Relaxed surfaces of Y2GaSn (P21/m)

Miller indices refer to the conventional cell with roughly a = 6.0 Å, b = 4.2 Å, c = 8.7 Å, beta = 107.9°. A slab's termination, or an adsorbate's site, needn't be the most stable one. Unless it was free, the lattice is the bulk crystal's, which may come from another functional.

A (10-1) slab (6 Ga, 6 Sn and 12 Y atoms), relaxed in r2SCAN+rVV10:
24
Lattice="4.1187 0 0 0 8.9097 0 0 0 29.5091" pbc="T T F"
Y 3.089 3.257 7.812
Y 3.089 7.874 7.82
Sn 1.03 5.57 8.162
Ga 1.03 1.112 8.272
Ga 3.089 5.565 10.081
Sn 3.089 1.107 10.156
Y 1.03 3.42 10.73
Y 1.03 7.707 10.785
Y 3.089 5.617 13.174
Y 3.089 1.04 13.259
Sn 1.03 3.344 13.849
Ga 1.03 7.776 13.806
Ga 3.089 3.316 15.703
Sn 3.089 7.748 15.66
Y 1.03 1.143 16.25
Y 1.03 5.475 16.335
Y 3.089 3.385 18.724
Y 3.089 7.672 18.779
Sn 1.03 1.076 19.354
Ga 1.03 5.527 19.428
Ga 3.089 1.071 21.237
Sn 3.089 5.523 21.347
Y 1.03 3.218 21.689
Y 1.03 7.835 21.697

A (111) slab (8 Ga, 8 Sn and 16 Y atoms), relaxed in r2SCAN+rVV10:
32
Lattice="7.2573 0 0 0.1706 9.5951 0 0 0 25.0254" pbc="T T F"
Sn 5.62 8.982 7.557
Ga 1.986 4.165 7.756
Y 4.175 6.16 7.868
Y 0.558 1.331 7.982
Y 4.146 2.159 8.445
Sn 6.57 4.19 8.446
Y 0.672 7.011 8.534
Ga 3.036 8.985 8.532
Ga 6.788 2.355 10.599
Sn 3.229 7.127 10.623
Y 1.798 4.312 10.73
Y 5.609 9.145 10.771
Y 1.811 0.427 11.299
Y 5.612 5.25 11.395
Sn 4.194 2.455 11.53
Ga 0.597 7.299 11.523
Ga 4.494 0.569 13.503
Sn 0.896 5.414 13.495
Y 6.736 2.619 13.63
Y 3.279 7.441 13.726
Y 3.293 3.556 14.295
Y 6.909 8.319 14.254
Sn 1.861 0.742 14.403
Ga 5.559 5.513 14.426
Y 4.419 0.858 16.491
Ga 2.225 8.478 16.494
Sn 5.778 3.679 16.579
Y 0.945 5.71 16.581
Y 4.532 6.538 17.044
Y 0.916 1.709 17.157
Ga 3.104 3.704 17.269
Sn 6.898 8.482 17.468

A (012) slab (8 Ga, 8 Sn and 16 Y atoms), relaxed in r2SCAN+rVV10:
32
Lattice="5.9753 0 0 -2.6318 11.6645 0 0 0 25.0497" pbc="T T F"
Sn 3.085 9.839 7.538
Ga 1.349 4.098 7.799
Y 1.587 7.026 7.904
Y -0.042 1.229 7.982
Sn 2.942 1.956 8.473
Y 4.438 4.709 8.529
Ga -1.359 7.77 8.543
Y 0.102 10.446 8.472
Ga 1.341 1.019 10.616
Sn 3 6.815 10.63
Y 3.27 9.928 10.748
Y 1.534 4.009 10.778
Y 0.058 7.551 11.313
Y 4.428 1.777 11.408
Ga 4.706 4.801 11.544
Sn 0.338 10.665 11.541
Sn 3.005 3.908 13.508
Ga -1.363 9.772 13.506
Y 1.547 1.131 13.642
Y 3.286 7.022 13.737
Y 0.073 4.645 14.301
Y 1.81 10.564 14.272
Ga 4.634 1.889 14.433
Sn 0.343 7.758 14.42
Ga -1.273 6.803 16.507
Y -1.095 9.864 16.521
Sn 3.033 0.953 16.576
Y 3.242 4.127 16.577
Y 0.042 1.679 17.067
Y 1.757 7.547 17.145
Ga 1.995 10.475 17.25
Sn 0.258 4.734 17.512

A (20-1) slab (8 Ga, 8 Sn and 16 Y atoms), relaxed in r2SCAN+rVV10:
32
Lattice="4.1187 0 0 0 16.5325 0 0 0 27.4513" pbc="T T F"
Sn 1.03 5.9 7.635
Y 3.089 3.555 7.994
Ga 1.03 1.672 9.158
Y 1.03 8.532 9.327
Ga 3.089 6.328 9.43
Y 3.089 16.037 9.397
Sn 1.03 13.994 10.475
Y 1.03 4.614 10.759
Y 3.089 11.646 10.775
Sn 3.089 2.267 10.935
Ga 1.03 9.818 12.001
Y 3.089 7.544 12.207
Y 1.03 0.325 12.296
Ga 3.089 14.586 12.287
Y 1.03 12.744 13.558
Sn 1.03 5.649 13.675
Sn 3.089 10.369 13.777
Y 3.089 3.274 13.893
Ga 1.03 1.432 15.164
Y 1.03 8.474 15.244
Y 3.089 15.693 15.155
Ga 3.089 6.2 15.451
Sn 1.03 13.751 16.516
Y 1.03 4.372 16.677
Y 3.089 11.404 16.693
Sn 3.089 2.024 16.976
Ga 1.03 9.69 18.022
Y 3.089 7.486 18.125
Y 1.03 16.514 18.055
Ga 3.089 14.346 18.293
Y 1.03 12.463 19.458
Sn 3.089 10.118 19.817
